Relaxed point defects in HgAlSbTe (R3m)

Each is one defect in a periodic cell, named by the atoms that it adds and removes. Nearby atoms may have rearranged, and its site needn't be the most stable one. Unless it was free, the lattice is the bulk crystal's, which may come from another functional.

One Al vacancy (Al15Hg16Sb16Te16), relaxed in r2SCAN+rVV10:
63
Lattice="8.8974 -5.1369 -7.378 0 10.2738 -7.378 0 0 22.134" pbc="T T T"
Te 6.705 3.871 -8.566
Hg 6.655 -1.274 -7.356
Hg 4.471 2.582 -7.376
Hg 2.225 6.4 -7.356
Sb 6.684 -1.266 -4.629
Sb 4.461 2.576 -4.636
Sb 2.245 6.422 -4.629
Al 6.715 1.33 -3.824
Al 4.509 5.151 -3.824
Te 4.442 -2.565 -1.223
Te 2.227 1.286 -1.209
Te 6.681 1.332 -1.186
Te 0 5.13 -1.223
Te 4.494 5.12 -1.186
Hg 0 0 0.022
Hg 4.467 0.01 0.022
Hg 2.242 3.863 0.022
Hg 6.937 4.005 -0.034
Hg 6.635 -3.831 0.14
Hg 0 7.661 0.14
Sb 0 0 2.749
Sb 4.459 -0.019 2.749
Sb 2.213 3.871 2.749
Sb 6.693 3.864 2.7
Sb 6.826 -3.941 2.847
Sb 0 7.882 2.847
Al 4.458 2.574 3.509
Al 2.229 -1.287 3.564
Al 6.691 -1.343 3.554
Al 0 2.574 3.564
Al 2.182 6.466 3.554
Te 2.193 -1.266 6.19
Te 6.71 -1.315 6.192
Te 0 2.532 6.19
Te 4.455 2.572 6.155
Te 2.216 6.469 6.192
Hg 4.426 -2.555 7.38
Hg 6.673 1.264 7.4
Hg 0 5.111 7.38
Hg 4.431 5.147 7.4
Hg 2.263 1.306 7.518
Sb 4.436 -2.561 10.12
Sb 6.652 1.285 10.127
Sb 0 5.122 10.12
Sb 4.439 5.118 10.127
Sb 2.071 1.196 10.225
Al 6.666 -3.849 10.906
Al 4.388 0.014 10.932
Al 2.206 3.794 10.932
Al 6.669 3.85 10.942
Al 0 7.697 10.906
Te 0 0 13.042
Te 6.67 -3.851 13.547
Te 0 7.702 13.547
Te 4.404 -0.017 13.57
Te 2.187 3.822 13.57
Hg 1.961 -1.132 14.722
Hg 0 2.264 14.722
Sb 2.205 -1.273 17.456
Sb 0 2.546 17.456
Al 4.44 -2.563 18.265
Al 2.231 1.288 18.284
Al 0 5.127 18.265
